Relaxed crystal structures

CuZnV2O6 (C2/m), relaxed in r2SCAN+U:
{"group": "C2/m", "cell": {"a": 5.758, "b": 3.106, "c": 11.599, "beta": 92.13}, "sites": [["Cu", "2a", 0, 0, 0], ["Zn", "2c", 0, 0, 0.5], ["V", "4i", 0.365, 0, 0.7503], ["O", "4i", 0.04, 0, 0.7491], ["O", "4i", 0.3466, 0, 0.5913], ["O", "4i", 0.3728, 0, 0.9054]]}

CuZnV2O6 (Cc), relaxed in r2SCAN+U:
{"group": "Cc", "cell": {"a": 11.856, "b": 12.963, "c": 6.78, "beta": 111.55}, "sites": [["Cu", "4a", 0, 0.0045, 0.01], ["Cu", "4a", 0.502, 0.0045, 0.2586], ["Zn", "4a", -0.0017, 0.2628, 0.2712], ["Zn", "4a", 0.29, 0.6569, 0.3956], ["V", "4a", 0.7036, 0.6641, 0.1274], ["V", "4a", -0.0046, 0.7037, 0.2637], ["V", "4a", 0.2302, 0.8877, 0.1329], ["V", "4a", 0.7682, 0.8814, 0.3985], ["O", "4a", 0.4616, 0.7249, 0.5361], ["O", "4a", 0.5382, 0.7256, 1.0028], ["O", "4a", 0.1102, 0.6204, 0.282], ["O", "4a", 0.8746, 0.6251, 0.2498], ["O", "4a", 0.3389, 0.6777, 0.1387], ["O", "4a", 0.6599, 0.6724, 0.3917], ["O", "4a", 0.1186, 0.3904, 0.3537], ["O", "4a", 0.8817, 0.3965, 0.1903], ["O", "4a", 0.2105, 0.8194, 0.3344], ["O", "4a", 0.7776, 0.8091, 0.1873], ["O", "4a", 0.3348, 0.5033, 0.4116], ["O", "4a", 0.6655, 0.5132, 0.1084]]}

CuZnV2O6 (P1), relaxed in r2SCAN+U:
{"group": "P1", "cell": {"a": 4.887, "b": 5.032, "c": 5.299, "alpha": 114.88, "beta": 90.48, "gamma": 117.53}, "sites": [["Cu", "1a", 0, 0, 0], ["Zn", "1a", 0.2518, 0.531, 0.8504], ["V", "1a", 0.5003, 0.0029, 0.4928], ["V", "1a", 0.8042, 0.5837, 0.3828], ["O", "1a", 0.1007, 0.7833, 0.1928], ["O", "1a", 0.2055, 0.7948, 0.6804], ["O", "1a", 0.468, 0.5506, 0.2147], ["O", "1a", 0.5607, 0.4154, 0.6527], ["O", "1a", 0.7545, 0.1632, 0.2279], ["O", "1a", 0.868, 0.0603, 0.6852]]}

CuZnV2O6 (P1), relaxed in r2SCAN+U:
{"group": "P1", "cell": {"a": 5.343, "b": 5.354, "c": 5.433, "alpha": 54.52, "beta": 56.63, "gamma": 56.25}, "sites": [["Cu", "1a", 0.295, 0.275, 0.285], ["Zn", "1a", 0.7783, 0.7679, 0.7776], ["V", "1a", -0.0085, -0.0095, 0.9941], ["V", "1a", 0.4979, 0.4936, 0.4945], ["O", "1a", 0.1041, 0.3396, 0.7488], ["O", "1a", 0.7085, 0.0882, 0.3624], ["O", "1a", 0.3646, 0.6929, 0.1172], ["O", "1a", 0.8707, 0.6034, 0.2064], ["O", "1a", 0.2238, 0.8622, 0.5865], ["O", "1a", 0.621, 0.2218, 0.8326]]}

CuZnV2O6 (P-1), relaxed in r2SCAN+U:
{"group": "P-1", "cell": {"a": 5.764, "b": 6.575, "c": 6.776, "alpha": 77.69, "beta": 71.38, "gamma": 76.93}, "sites": [["Cu", "2i", 0.2054, 0.2879, 0.2043], ["Zn", "2i", 0.2252, 0.9099, 0.6118], ["V", "2i", 0.2642, 0.7709, 0.1422], ["V", "2i", 0.3069, 0.3762, 0.6411], ["O", "2i", 0.06, 0.5846, 0.2244], ["O", "2i", 0.145, 0.9948, 0.2642], ["O", "2i", 0.2807, 0.8551, 0.8905], ["O", "2i", 0.3066, 0.192, 0.4957], ["O", "2i", 0.3183, 0.6466, 0.4987], ["O", "2i", 0.4047, 0.3224, 0.8867]]}

LiCuV2O6 (P-1), relaxed in r2SCAN+U:
{"group": "P-1", "cell": {"a": 5.743, "b": 6.571, "c": 6.494, "alpha": 79.39, "beta": 72.77, "gamma": 76.9}, "sites": [["Cu", "2i", 0.2118, 0.2685, 0.2069], ["Li", "2i", 0.2386, 0.9146, 0.598], ["V", "2i", 0.2591, 0.7624, 0.1504], ["V", "2i", 0.2872, 0.3919, 0.6429], ["O", "2i", 0.045, 0.5684, 0.2275], ["O", "2i", 0.1399, 0.9873, 0.2634], ["O", "2i", 0.2733, 0.8228, 0.8931], ["O", "2i", 0.316, 0.2035, 0.4934], ["O", "2i", 0.3111, 0.6334, 0.4843], ["O", "2i", 0.3985, 0.3125, 0.8861]]}

CuZnV2O6 (P1), relaxed in r2SCAN+U:
{"group": "P1", "cell": {"a": 4.929, "b": 4.973, "c": 9.651, "alpha": 79.49, "beta": 75.66, "gamma": 62.62}, "sites": [["Cu", "1a", 0, 0, 0], ["Cu", "1a", 0.3347, 0.3811, 0.9437], ["Zn", "1a", 0.4997, 0.4736, 0.5215], ["Zn", "1a", 0.8499, 0.8814, 0.4251], ["V", "1a", 0.0896, 0.116, 0.6955], ["V", "1a", 0.2686, 0.2386, 0.2498], ["V", "1a", 0.6305, 0.5998, 0.194], ["V", "1a", 0.7139, 0.7696, 0.751], ["O", "1a", 0.0128, 0.3091, 0.0999], ["O", "1a", 0.0906, 0.4629, 0.6157], ["O", "1a", 0.2631, 0.8953, 0.3306], ["O", "1a", 0.3459, 0.0654, 0.8427], ["O", "1a", 0.3709, 0.5582, 0.1095], ["O", "1a", 0.462, 0.8197, 0.6035], ["O", "1a", 0.5383, 0.2799, 0.3467], ["O", "1a", 0.6495, 0.9479, 0.1167], ["O", "1a", 0.6989, 0.4292, 0.8287], ["O", "1a", 0.815, 0.0731, 0.6003], ["O", "1a", 0.89, 0.5402, 0.3383], ["O", "1a", 0.9909, 0.8133, 0.8386]]}

CuZnV2O6 (C2/c), relaxed in r2SCAN+U:
{"group": "C2/c", "cell": {"a": 11.785, "b": 13.11, "c": 6.712, "beta": 110.78}, "sites": [["Cu", "4a", 0, 0, 0], ["Cu", "4e", 0, 0.502, 0.25], ["V", "4e", 0, 0.2694, 0.25], ["Zn", "8f", 0.2941, 0.6581, 0.386], ["V", "4e", 0, 0.6984, 0.25], ["V", "8f", 0.2269, 0.8823, 0.1143], ["O", "8f", 0.4654, 0.7338, 0.5098], ["O", "8f", 0.1178, 0.6194, 0.2691], ["O", "8f", 0.3475, 0.6773, 0.1281], ["O", "8f", 0.1185, 0.3867, 0.3354], ["O", "8f", 0.2083, 0.8156, 0.3169], ["O", "8f", 0.3354, 0.5045, 0.4022]]}

CuZnV2O6 (P-1), relaxed in r2SCAN+U:
{"group": "P-1", "cell": {"a": 8.977, "b": 8.596, "c": 6.792, "alpha": 104.18, "beta": 104.49, "gamma": 94.86}, "sites": [["Cu", "1a", 0, 0, 0], ["Cu", "1b", 0, 0, 0.5], ["Cu", "2i", 0.5056, 0.5077, 0.205], ["Zn", "2i", 0.7359, 0.2591, 0.2505], ["Zn", "2i", 0.6281, 0.9493, 0.3822], ["V", "2i", 0.0394, 0.3678, 0.1145], ["V", "2i", 0.2925, 0.7008, 0.251], ["V", "2i", 0.3433, 0.1194, 0.1152], ["V", "2i", 0.8854, 0.6523, 0.383], ["O", "2i", 0.739, 0.1887, 0.519], ["O", "2i", 0.8179, 0.2659, 0.9862], ["O", "2i", 0.4869, 0.7299, 0.2642], ["O", "2i", 0.2427, 0.5011, 0.2352], ["O", "2i", 0.6644, 0.0148, 0.1216], ["O", "2i", 0.9861, 0.333, 0.3757], ["O", "2i", 0.7312, 0.5078, 0.3334], ["O", "2i", 0.4834, 0.28, 0.1616], ["O", "2i", 0.3966, 0.0317, 0.317], ["O", "2i", 0.9665, 0.5913, 0.1721], ["O", "2i", 0.828, 0.8424, 0.3978], ["O", "2i", 0.1534, 0.1767, 0.0922]]}

CuZnV2O6 (C2), relaxed in r2SCAN+U:
{"group": "C2", "cell": {"a": 19.441, "b": 5.9, "c": 8.277, "beta": 115.12}, "sites": [["Cu", "4c", 0.2498, 0, 0.3793], ["Cu", "4c", 0.2499, 0.7451, 0.9935], ["Zn", "4c", 0.0892, 0.9996, 0.9666], ["Zn", "4c", 0.0898, 0.4902, 0.712], ["V", "4c", 0.0752, 0.7464, 0.3372], ["V", "4c", 0.076, 0.2462, 0.3221], ["V", "4c", 0.1629, 0.5124, 0.173], ["V", "4c", 0.1684, 0.0019, 0.6571], ["O", "4c", 0.0079, 0.4929, 0.2801], ["O", "4c", 0.009, 0.9929, 0.2354], ["O", "4c", 0.0943, 0.7541, 0.5717], ["O", "4c", 0.0947, 0.7341, 0.1154], ["O", "4c", 0.0959, 0.2314, 0.5702], ["O", "4c", 0.0959, 0.2564, 0.1211], ["O", "4c", 0.1529, 0.4981, 0.3969], ["O", "4c", 0.1533, 0.9937, 0.4091], ["O", "4c", 0.1737, 0.0033, 0.8978], ["O", "4c", 0.1738, 0.4995, 0.9496], ["O", "4c", 0.2493, 0.7178, 0.2712], ["O", "4c", 0.2489, 0.7954, 0.7172]]}

CuZnV2O6 (C2), relaxed in r2SCAN+U:
{"group": "C2", "cell": {"a": 19.427, "b": 5.779, "c": 8.662, "beta": 116.43}, "sites": [["Cu", "2a", 0, 0.497, 0], ["Cu", "2b", 0, 1.0122, 0.5], ["Cu", "4c", 0.2518, 0.7565, 1.0004], ["Zn", "4c", 0.0915, 1.0115, 0.9739], ["Zn", "4c", 0.0904, 0.4936, 0.7122], ["V", "4c", 0.0737, 0.7542, 0.327], ["V", "4c", 0.0883, 0.2556, 0.3371], ["V", "4c", 0.1712, 0.5377, 0.1789], ["V", "4c", 0.1705, -0.02, 0.6654], ["O", "4c", 0.0074, 0.4838, 0.2707], ["O", "4c", 0.0065, 0.9907, 0.241], ["O", "4c", 0.0835, 0.767, 0.5651], ["O", "4c", 0.0819, 0.7367, 0.101], ["O", "4c", 0.087, 0.2311, 0.5674], ["O", "4c", 0.0895, 0.2768, 0.1101], ["O", "4c", 0.1502, 0.52, 0.3832], ["O", "4c", 0.1498, 1.0078, 0.4168], ["O", "4c", 0.1711, 0.0076, 0.8941], ["O", "4c", 0.1719, 0.5066, 0.9493], ["O", "4c", 0.2477, 0.7223, 0.2604], ["O", "4c", 0.2467, 0.7956, 0.7307]]}

CuZnV2O6 (C2), relaxed in r2SCAN+U:
{"group": "C2", "cell": {"a": 11.844, "b": 13.002, "c": 6.729, "beta": 111.02}, "sites": [["Cu", "4c", -0.0027, 0.997, 0.7334], ["Cu", "2a", 0, 0.5041, 0], ["Cu", "2b", 0, 0.4918, 0.5], ["Zn", "2a", 0, 0.2598, 0], ["Zn", "2b", 0, 0.7327, 0.5], ["Zn", "4c", 0.2928, 0.6553, 0.1328], ["V", "4c", 0.7118, 0.3332, 0.3689], ["V", "2a", 0, 0.7033, 0], ["V", "2b", 0, 0.2942, 0.5], ["V", "4c", 0.231, 0.8838, 0.867], ["V", "4c", 0.7691, 0.1128, 0.6331], ["O", "4c", 0.4653, 0.7242, 0.2711], ["O", "4c", 0.1154, 0.6232, 0.0106], ["O", "4c", 0.3402, 0.6724, 0.8739], ["O", "4c", 0.1184, 0.3923, 0.077], ["O", "4c", 0.2114, 0.819, 0.0776], ["O", "4c", 0.3381, 0.5044, 0.1644], ["O", "4c", 0.5394, 0.2748, 0.237], ["O", "4c", 0.8798, 0.3769, 0.4818], ["O", "4c", 0.6646, 0.3218, 0.6233], ["O", "4c", 0.8809, 0.6042, 0.4143], ["O", "4c", 0.7819, 0.1865, 0.4256], ["O", "4c", 0.6671, 0.489, 0.3534]]}

CuZnV2O6 (P-1), relaxed in r2SCAN+U:
{"group": "P-1", "cell": {"a": 5.053, "b": 6.565, "c": 6.54, "alpha": 82.75, "beta": 84.99, "gamma": 83.58}, "sites": [["Cu", "2i", 0.1985, 0.3098, 0.0957], ["Zn", "2i", 0.3002, 0.8962, 0.7087], ["V", "2i", 0.2415, 0.7884, 0.2241], ["V", "2i", 0.2493, 0.4141, 0.5974], ["O", "2i", 0.0879, 0.1545, 0.6388], ["O", "2i", 0.117, 0.4831, 0.3174], ["O", "2i", 0.1459, 0.7805, 0.979], ["O", "2i", 0.3575, 0.0243, 0.215], ["O", "2i", 0.3886, 0.6924, 0.5218], ["O", "2i", 0.4046, 0.3635, 0.835]]}
